Relaxed structures from a DFT study of the bcc Mo(110) / 4 atomic planes of fcc Al(111) / bcc Mo(110) junction

They can include metastable forms and reference structures, such as a clean host or a free molecule. Learned potentials proposed many of the starting structures, and made any amorphous part.

The stack (Al40Mo100), relaxed in r2SCAN under constraints:
140
Lattice="5.5533 0 0 1.1609 12.547 0 0 0 43" pbc="T T F"
Mo 0.949 1.255 6.5
Mo 3.726 1.255 6.5
Mo 2.847 3.764 6.5
Mo 5.624 3.764 6.5
Mo 1.969 6.274 6.5
Mo 4.745 6.274 6.5
Mo 1.09 8.783 6.5
Mo 3.867 8.783 6.5
Mo 2.989 11.292 6.5
Mo 5.765 11.292 6.5
Mo 0 0 8.736
Mo 2.777 0 8.736
Mo 1.898 2.509 8.736
Mo 4.675 2.509 8.736
Mo 1.02 5.019 8.736
Mo 3.796 5.019 8.736
Mo 2.918 7.528 8.736
Mo 5.695 7.528 8.736
Mo 2.039 10.038 8.736
Mo 4.816 10.038 8.736
Mo 0.949 1.253 10.973
Mo 3.726 1.253 10.973
Mo 2.848 3.766 10.974
Mo 5.624 3.766 10.974
Mo 1.97 6.276 10.979
Mo 4.747 6.276 10.979
Mo 1.092 8.783 10.981
Mo 3.869 8.783 10.981
Mo 2.99 11.289 10.977
Mo 5.767 11.289 10.977
Mo 1.898 2.511 13.199
Mo 4.675 2.511 13.199
Mo 1.022 5.019 13.206
Mo 3.799 5.019 13.206
Mo 2.922 7.529 13.215
Mo 5.698 7.529 13.215
Mo 2.043 10.035 13.216
Mo 4.82 10.035 13.216
Mo 1.163 12.544 13.202
Mo 3.94 12.544 13.202
Mo 0.936 1.244 15.399
Mo 3.713 1.244 15.399
Mo 2.841 3.756 15.423
Mo 5.618 3.756 15.423
Mo 1.986 6.28 15.423
Mo 4.763 6.28 15.423
Mo 1.111 8.79 15.447
Mo 3.888 8.79 15.447
Mo 2.997 11.294 15.43
Mo 5.774 11.294 15.43
Al 1.849 2.466 17.537
Al 4.626 2.466 17.537
Al 1.081 4.996 17.534
Al 3.858 4.996 17.534
Al 2.967 7.492 17.587
Al 5.744 7.492 17.587
Al 2.147 10.015 17.605
Al 4.924 10.015 17.605
Al 1.233 12.525 17.579
Al 4.01 12.525 17.579
Al 2.976 3.711 19.805
Al 5.753 3.711 19.805
Al 1.637 1.144 19.891
Al 4.414 1.144 19.891
Al 1.534 6.292 19.893
Al 4.311 6.292 19.893
Al 2.855 8.763 20.023
Al 5.632 8.763 20.023
Al 1.425 11.208 20.005
Al 4.202 11.208 20.005
Al 0.253 2.055 22.14
Al 3.03 2.055 22.14
Al 1.599 4.5 22.121
Al 4.376 4.5 22.121
Al 2.921 6.971 22.251
Al 5.697 6.971 22.251
Al 1.478 9.552 22.339
Al 4.255 9.552 22.339
Al 2.817 12.119 22.253
Al 5.594 12.119 22.253
Al 2.307 3.249 24.54
Al 5.084 3.249 24.54
Al 0.445 0.739 24.565
Al 3.222 0.739 24.565
Al 1.488 5.772 24.557
Al 4.265 5.772 24.557
Al 3.371 8.267 24.61
Al 6.148 8.267 24.61
Al 2.605 10.797 24.608
Al 5.382 10.797 24.608
Mo 1.456 1.97 26.714
Mo 4.233 1.97 26.714
Mo 0.566 4.474 26.697
Mo 3.343 4.474 26.697
Mo 2.467 6.984 26.722
Mo 5.244 6.985 26.722
Mo 1.612 9.508 26.721
Mo 4.388 9.508 26.721
Mo 3.517 12.021 26.745
Mo 6.293 12.021 26.745
Mo 0.514 0.72 28.941
Mo 3.29 0.72 28.941
Mo 2.41 3.229 28.927
Mo 5.187 3.229 28.927
Mo 1.532 5.735 28.929
Mo 4.309 5.735 28.929
Mo 3.432 8.245 28.937
Mo 6.208 8.245 28.937
Mo 2.555 10.753 28.944
Mo 5.332 10.753 28.944
Mo 1.463 1.975 31.165
Mo 4.24 1.975 31.165
Mo 0.584 4.481 31.162
Mo 3.361 4.481 31.162
Mo 2.483 6.988 31.164
Mo 5.259 6.988 31.164
Mo 1.605 9.498 31.169
Mo 4.382 9.498 31.169
Mo 3.504 12.011 31.17
Mo 6.28 12.011 31.17
Mo 0.515 0.717 33.407
Mo 3.292 0.717 33.407
Mo 2.413 3.226 33.407
Mo 5.19 3.226 33.407
Mo 1.535 5.736 33.407
Mo 4.311 5.736 33.407
Mo 3.433 8.245 33.407
Mo 6.21 8.245 33.407
Mo 2.554 10.754 33.407
Mo 5.331 10.754 33.407
Mo 1.464 1.972 35.642
Mo 4.241 1.972 35.642
Mo 0.586 4.481 35.642
Mo 3.362 4.481 35.642
Mo 2.484 6.99 35.642
Mo 5.261 6.99 35.642
Mo 1.605 9.5 35.642
Mo 4.382 9.5 35.642
Mo 3.504 12.009 35.642
Mo 6.28 12.009 35.642

The stack (Al40Mo100), relaxed in r2SCAN under constraints:
140
Lattice="5.5533 0 0 1.1609 12.547 0 0 0 43" pbc="T T F"
Mo 0.949 1.255 6.5
Mo 3.726 1.255 6.5
Mo 2.847 3.764 6.5
Mo 5.624 3.764 6.5
Mo 1.969 6.274 6.5
Mo 4.745 6.274 6.5
Mo 1.09 8.783 6.5
Mo 3.867 8.783 6.5
Mo 2.989 11.292 6.5
Mo 5.765 11.292 6.5
Mo 0 0 8.736
Mo 2.777 0 8.736
Mo 1.898 2.509 8.736
Mo 4.675 2.509 8.736
Mo 1.02 5.019 8.736
Mo 3.796 5.019 8.736
Mo 2.918 7.528 8.736
Mo 5.695 7.528 8.736
Mo 2.039 10.038 8.736
Mo 4.816 10.038 8.736
Mo 0.948 1.262 10.976
Mo 3.724 1.262 10.976
Mo 2.85 3.766 10.986
Mo 5.626 3.766 10.986
Mo 1.971 6.269 10.98
Mo 4.748 6.269 10.98
Mo 1.091 8.78 10.968
Mo 3.868 8.78 10.968
Mo 2.987 11.296 10.966
Mo 5.764 11.296 10.966
Mo 2.774 0.007 13.192
Mo 5.551 0.007 13.192
Mo 1.901 2.517 13.225
Mo 4.678 2.517 13.225
Mo 1.025 5.013 13.228
Mo 3.801 5.013 13.228
Mo 2.916 7.523 13.199
Mo 5.693 7.523 13.199
Mo 2.034 10.041 13.183
Mo 4.811 10.041 13.183
Mo 0.937 1.234 15.41
Mo 3.713 1.234 15.41
Mo 1.993 6.3 15.427
Mo 4.769 6.3 15.427
Mo 1.084 8.802 15.387
Mo 3.861 8.802 15.387
Mo 2.971 11.287 15.392
Mo 5.748 11.287 15.392
Mo 2.858 3.768 15.491
Mo 5.635 3.768 15.491
Al 2.136 9.954 17.547
Al 4.912 9.954 17.547
Al 2.586 0.021 17.559
Al 5.363 0.021 17.559
Al 3.383 7.414 17.589
Al 6.16 7.414 17.589
Al 1.257 2.526 17.662
Al 4.034 2.526 17.662
Al 2.102 5.014 17.764
Al 4.878 5.014 17.764
Al 1.015 0.796 19.933
Al 3.791 0.796 19.933
Al 2.206 8.287 19.908
Al 4.983 8.287 19.908
Al 3.565 10.829 19.861
Al 6.341 10.829 19.861
Al 2.347 3.274 20.044
Al 5.124 3.274 20.044
Al 0.836 5.783 20.042
Al 3.613 5.783 20.042
Al 0.871 9.135 22.161
Al 3.647 9.135 22.161
Al 2.14 11.644 22.158
Al 4.916 11.644 22.158
Al 2.311 1.574 22.269
Al 5.088 1.574 22.269
Al 0.921 4.089 22.341
Al 3.698 4.089 22.341
Al 2.278 6.631 22.294
Al 5.055 6.631 22.294
Al 2.378 9.903 24.438
Al 5.154 9.903 24.438
Al 3.233 12.389 24.54
Al 6.009 12.389 24.54
Al 0.74 2.348 24.643
Al 3.517 2.348 24.643
Al 1.101 7.503 24.613
Al 3.877 7.503 24.613
Al 2.351 4.962 24.655
Al 5.127 4.962 24.655
Mo 1.629 11.149 26.713
Mo 4.405 11.149 26.713
Mo 2.388 1.135 26.793
Mo 5.165 1.135 26.793
Mo 1.515 3.629 26.81
Mo 4.292 3.629 26.81
Mo 0.625 6.114 26.815
Mo 3.402 6.114 26.815
Mo 2.494 8.617 26.775
Mo 5.27 8.617 26.775
Mo 0.552 2.363 29.01
Mo 3.328 2.363 29.011
Mo 2.452 4.875 29.02
Mo 5.229 4.875 29.02
Mo 1.571 7.393 29.004
Mo 4.347 7.393 29.004
Mo 3.462 9.903 28.975
Mo 6.239 9.903 28.975
Mo 2.585 12.399 28.979
Mo 5.362 12.399 28.979
Mo 2.379 1.106 31.228
Mo 5.156 1.106 31.228
Mo 1.5 3.619 31.238
Mo 4.277 3.619 31.238
Mo 0.62 6.135 31.236
Mo 3.397 6.135 31.236
Mo 2.516 8.647 31.224
Mo 5.293 8.647 31.224
Mo 1.638 11.15 31.218
Mo 4.414 11.15 31.218
Mo 0.551 2.367 33.469
Mo 3.327 2.367 33.469
Mo 2.449 4.877 33.469
Mo 5.226 4.877 33.469
Mo 1.571 7.386 33.469
Mo 4.347 7.386 33.469
Mo 3.469 9.896 33.469
Mo 6.245 9.896 33.469
Mo 2.59 12.405 33.469
Mo 5.367 12.405 33.469
Mo 2.378 1.113 35.705
Mo 5.155 1.113 35.705
Mo 1.5 3.622 35.705
Mo 4.277 3.622 35.705
Mo 0.621 6.132 35.705
Mo 3.398 6.132 35.705
Mo 2.52 8.641 35.705
Mo 5.296 8.641 35.705
Mo 1.641 11.15 35.705
Mo 4.418 11.15 35.705

The stack (Al40Mo100), relaxed in r2SCAN under constraints:
140
Lattice="5.5533 0 0 1.1609 12.547 0 0 0 43" pbc="T T F"
Mo 0.784 1.273 6.5
Mo 3.561 1.273 6.5
Mo 2.682 3.783 6.5
Mo 5.459 3.783 6.5
Mo 1.804 6.292 6.5
Mo 4.581 6.292 6.5
Mo 0.925 8.802 6.5
Mo 3.702 8.802 6.5
Mo 2.824 11.311 6.5
Mo 5.6 11.311 6.5
Mo 2.612 0.019 8.736
Mo 5.388 0.019 8.736
Mo 1.733 2.528 8.736
Mo 4.51 2.528 8.736
Mo 0.855 5.038 8.736
Mo 3.632 5.038 8.736
Mo 2.753 7.547 8.736
Mo 5.53 7.547 8.736
Mo 1.875 10.056 8.736
Mo 4.651 10.056 8.736
Mo 0.782 1.272 10.986
Mo 3.558 1.272 10.986
Mo 2.684 3.776 10.976
Mo 5.461 3.776 10.976
Mo 1.806 6.289 10.966
Mo 4.582 6.289 10.966
Mo 0.925 8.804 10.969
Mo 3.702 8.804 10.969
Mo 2.821 11.316 10.981
Mo 5.598 11.316 10.981
Mo 2.607 0.024 13.228
Mo 5.383 0.024 13.228
Mo 1.73 2.521 13.224
Mo 4.507 2.521 13.224
Mo 0.858 5.031 13.192
Mo 3.634 5.031 13.192
Mo 2.758 7.544 13.183
Mo 5.535 7.544 13.183
Mo 1.876 10.062 13.2
Mo 4.653 10.062 13.2
Mo 2.695 3.803 15.41
Mo 5.471 3.803 15.41
Mo 1.822 6.297 15.392
Mo 4.598 6.297 15.392
Mo 0.931 8.782 15.388
Mo 3.708 8.782 15.388
Mo 2.799 11.285 15.429
Mo 5.576 11.285 15.429
Mo 0.774 1.27 15.489
Mo 3.551 1.27 15.489
Al 2.651 7.633 17.548
Al 5.428 7.633 17.548
Al 1.042 5.018 17.559
Al 3.819 5.018 17.559
Al 1.399 10.172 17.591
Al 4.176 10.172 17.591
Al 2.371 2.509 17.661
Al 5.148 2.509 17.661
Al 1.51 0.024 17.767
Al 4.286 0.024 17.767
Al 2.61 4.246 19.932
Al 5.386 4.246 19.932
Al 1.22 6.761 19.861
Al 3.997 6.761 19.861
Al 2.577 9.303 19.91
Al 5.354 9.303 19.91
Al 1.277 1.769 20.044
Al 4.054 1.769 20.044
Al 1.169 11.807 20.043
Al 3.945 11.807 20.043
Al 2.645 5.946 22.158
Al 5.422 5.946 22.158
Al 1.136 8.455 22.162
Al 3.912 8.455 22.162
Al 2.703 0.955 22.342
Al 5.48 0.955 22.342
Al 1.313 3.468 22.268
Al 4.09 3.468 22.268
Al 2.505 10.959 22.296
Al 5.281 10.959 22.296
Al 2.4 7.689 24.44
Al 5.177 7.689 24.44
Al 1.55 5.202 24.538
Al 4.327 5.202 24.538
Al 2.886 2.698 24.643
Al 5.663 2.698 24.643
Al 3.684 10.089 24.615
Al 6.46 10.089 24.615
Al 1.276 0.084 24.656
Al 4.053 0.084 24.656
Mo 3.163 6.444 26.712
Mo 5.939 6.444 26.712
Mo 2.115 1.416 26.81
Mo 4.891 1.416 26.81
Mo 1.242 3.911 26.793
Mo 4.018 3.911 26.793
Mo 2.296 8.976 26.776
Mo 5.073 8.976 26.776
Mo 1.388 11.478 26.816
Mo 4.165 11.478 26.816
Mo 1.177 0.171 29.021
Mo 3.954 0.171 29.021
Mo 0.301 2.683 29.011
Mo 3.078 2.683 29.011
Mo 2.205 5.193 28.979
Mo 4.982 5.193 28.979
Mo 1.329 7.689 28.975
Mo 4.105 7.689 28.975
Mo 3.22 10.2 29.005
Mo 5.997 10.2 29.005
Mo 2.129 1.426 31.239
Mo 4.906 1.426 31.239
Mo 1.251 3.939 31.228
Mo 4.027 3.939 31.228
Mo 3.153 6.443 31.219
Mo 5.93 6.443 31.219
Mo 2.274 8.946 31.225
Mo 5.051 8.946 31.225
Mo 1.394 11.458 31.237
Mo 4.171 11.458 31.237
Mo 1.181 0.169 33.47
Mo 3.958 0.169 33.47
Mo 0.302 2.678 33.47
Mo 3.079 2.678 33.47
Mo 2.201 5.188 33.47
Mo 4.977 5.188 33.47
Mo 1.322 7.697 33.47
Mo 4.099 7.697 33.47
Mo 3.22 10.206 33.47
Mo 5.997 10.206 33.47
Mo 2.13 1.424 35.706
Mo 4.907 1.424 35.706
Mo 1.252 3.933 35.706
Mo 4.028 3.933 35.706
Mo 3.15 6.442 35.706
Mo 5.926 6.442 35.706
Mo 2.271 8.952 35.706
Mo 5.048 8.952 35.706
Mo 1.393 11.461 35.706
Mo 4.169 11.461 35.706

One of the parted halves (Al40Mo50), relaxed in r2SCAN with the first 20 atoms held:
90
Lattice="5.5533 0 0 1.1609 12.547 0 0 0 43" pbc="T T F"
Mo 0.949 1.255 6.5
Mo 3.726 1.255 6.5
Mo 2.847 3.764 6.5
Mo 5.624 3.764 6.5
Mo 1.969 6.274 6.5
Mo 4.745 6.274 6.5
Mo 1.09 8.783 6.5
Mo 3.867 8.783 6.5
Mo 2.989 11.292 6.5
Mo 5.765 11.292 6.5
Mo 0 0 8.736
Mo 2.777 0 8.736
Mo 1.898 2.509 8.736
Mo 4.675 2.509 8.736
Mo 1.02 5.019 8.736
Mo 3.796 5.019 8.736
Mo 2.918 7.528 8.736
Mo 5.695 7.528 8.736
Mo 2.039 10.038 8.736
Mo 4.816 10.038 8.736
Mo 0.948 1.255 10.971
Mo 3.724 1.255 10.971
Mo 2.846 3.767 10.975
Mo 5.623 3.767 10.975
Mo 1.97 6.275 10.98
Mo 4.746 6.275 10.98
Mo 1.092 8.781 10.98
Mo 3.869 8.781 10.98
Mo 2.989 11.289 10.974
Mo 5.766 11.289 10.974
Mo 2.773 -0.001 13.196
Mo 5.55 -0.001 13.196
Mo 1.893 2.512 13.2
Mo 4.669 2.512 13.2
Mo 1.019 5.018 13.211
Mo 3.796 5.019 13.211
Mo 2.922 7.527 13.217
Mo 5.698 7.527 13.217
Mo 2.042 10.033 13.211
Mo 4.819 10.033 13.211
Mo 0.925 1.24 15.397
Mo 3.702 1.24 15.397
Mo 2.838 3.754 15.43
Mo 5.614 3.754 15.43
Mo 1.982 6.278 15.429
Mo 4.759 6.278 15.429
Mo 1.112 8.791 15.449
Mo 3.889 8.791 15.449
Mo 2.988 11.292 15.41
Mo 5.765 11.292 15.41
Al 1.857 2.429 17.536
Al 4.633 2.429 17.536
Al 1.115 4.957 17.545
Al 3.891 4.957 17.545
Al 3.01 7.453 17.585
Al 5.787 7.453 17.585
Al 2.235 9.992 17.596
Al 5.011 9.992 17.596
Al 1.231 12.486 17.561
Al 4.008 12.486 17.561
Al 2.841 3.635 19.831
Al 5.618 3.635 19.831
Al 1.469 1.054 19.876
Al 4.245 1.054 19.876
Al 1.379 6.179 19.933
Al 4.156 6.178 19.933
Al 1.245 11.094 19.946
Al 4.021 11.094 19.946
Al 2.687 8.637 20.01
Al 5.463 8.637 20.01
Al 2.854 1.923 22.145
Al 5.631 1.923 22.145
Al 1.434 4.425 22.159
Al 4.21 4.425 22.159
Al 2.76 6.946 22.248
Al 5.536 6.946 22.248
Al 2.644 11.967 22.207
Al 5.421 11.967 22.207
Al 1.299 9.469 22.271
Al 4.076 9.469 22.271
Al 0.099 0.328 24.509
Al 2.876 0.328 24.509
Al 1.449 2.808 24.477
Al 4.226 2.808 24.477
Al 2.795 5.293 24.511
Al 5.572 5.293 24.511
Al 1.356 7.822 24.566
Al 4.132 7.822 24.567
Al 2.69 10.367 24.568
Al 5.467 10.367 24.569

One of the parted halves (Mo50), relaxed in r2SCAN with the first 20 atoms held:
50
Lattice="5.5533 0 0 1.1609 12.547 0 0 0 43" pbc="T T F"
Mo 0.515 0.717 33.407
Mo 3.292 0.717 33.407
Mo 2.413 3.226 33.407
Mo 5.19 3.226 33.407
Mo 1.535 5.736 33.407
Mo 4.311 5.736 33.407
Mo 3.433 8.245 33.407
Mo 6.21 8.245 33.407
Mo 2.554 10.754 33.407
Mo 5.331 10.754 33.407
Mo 1.464 1.972 35.642
Mo 4.241 1.972 35.642
Mo 0.586 4.481 35.642
Mo 3.362 4.481 35.642
Mo 2.484 6.99 35.642
Mo 5.261 6.99 35.642
Mo 1.605 9.5 35.642
Mo 4.382 9.5 35.642
Mo 3.504 12.009 35.642
Mo 6.28 12.009 35.642
Mo 1.463 1.97 26.798
Mo 4.239 1.971 26.798
Mo 0.585 4.481 26.798
Mo 3.362 4.48 26.798
Mo 2.483 6.989 26.798
Mo 5.259 6.99 26.798
Mo 1.604 9.498 26.799
Mo 4.381 9.498 26.798
Mo 3.502 12.007 26.799
Mo 6.279 12.007 26.798
Mo 0.514 0.716 28.926
Mo 3.291 0.716 28.926
Mo 2.412 3.225 28.926
Mo 5.189 3.225 28.926
Mo 1.534 5.734 28.926
Mo 4.31 5.735 28.926
Mo 3.432 8.244 28.927
Mo 6.209 8.244 28.927
Mo 2.554 10.754 28.927
Mo 5.33 10.754 28.927
Mo 1.464 1.971 31.172
Mo 4.24 1.971 31.173
Mo 0.585 4.48 31.172
Mo 3.362 4.481 31.172
Mo 2.483 6.99 31.173
Mo 5.26 6.99 31.173
Mo 1.605 9.499 31.173
Mo 4.381 9.499 31.173
Mo 3.503 12.009 31.173
Mo 6.28 12.009 31.173
